Relaxed crystal structures

KZnScTe3 (Cmcm), relaxed in r2SCAN:
{"group": "Cmcm", "cell": {"a": 4.255, "b": 15.717, "c": 11.271}, "sites": [["K", "4c", 0, 0.7535, 0.25], ["Sc", "4a", 0, 0, 0], ["Zn", "4c", 0, 0.4651, 0.25], ["Te", "8f", 0, 0.3756, 0.054], ["Te", "4c", 0, 0.069, 0.25]]}

KScTe2 (R-3m), relaxed in PBEsol:
{"group": "R-3m", "cell": {"a": 4.236, "c": 24.177}, "sites": [["K", "3a", 0, 0, 0], ["Sc", "3b", 0, 0, 0.5], ["Te", "6c", 0, 0, 0.2331]]}

KHgScTe3 (Cmcm), relaxed in r2SCAN:
{"group": "Cmcm", "cell": {"a": 4.344, "b": 15.754, "c": 11.525}, "sites": [["K", "4c", 0, 0.7583, 0.25], ["Sc", "4a", 0, 0, 0], ["Hg", "4c", 0, 0.4561, 0.25], ["Te", "8f", 0, 0.3728, 0.0388], ["Te", "4c", 0, 0.0736, 0.25]]}

KMgScTe3 (Cmcm), relaxed in r2SCAN:
{"group": "Cmcm", "cell": {"a": 4.363, "b": 15.784, "c": 11.448}, "sites": [["K", "4c", 0, 0.7511, 0.25], ["Sc", "4a", 0, 0, 0], ["Mg", "4c", 0, 0.4667, 0.25], ["Te", "8f", 0, 0.3755, 0.0476], ["Te", "4c", 0, 0.0725, 0.25]]}

KSc2AsTe2 (P-3m1), relaxed in r2SCAN:
{"group": "P-3m1", "cell": {"a": 4.11, "c": 11.434}, "sites": [["K", "1a", 0, 0, 0], ["As", "1b", 0, 0, 0.5], ["Te", "2d", "1/3", "2/3", 0.219], ["Sc", "2d", "1/3", "2/3", 0.6325]]}

KZn2ScTe4 (C2/m), relaxed in r2SCAN:
{"group": "C2/m", "cell": {"a": 15.603, "b": 4.225, "c": 9.856, "beta": 127.52}, "sites": [["K", "2c", 0, 0, 0.5], ["Sc", "2a", 0, 0, 0], ["Zn", "4i", 0.6748, 0, 0.9844], ["Te", "4i", 0.5347, 0, 0.2366], ["Te", "4i", 0.2441, 0, 0.1951]]}

KHg2ScTe4 (C2/m), relaxed in r2SCAN:
{"group": "C2/m", "cell": {"a": 16.139, "b": 4.377, "c": 9.759, "beta": 126.75}, "sites": [["K", "2c", 0, 0, 0.5], ["Sc", "2a", 0, 0, 0], ["Hg", "4i", 0.673, 0, 0.9793], ["Te", "4i", 0.5402, 0, 0.2427], ["Te", "4i", 0.2376, 0, 0.2155]]}
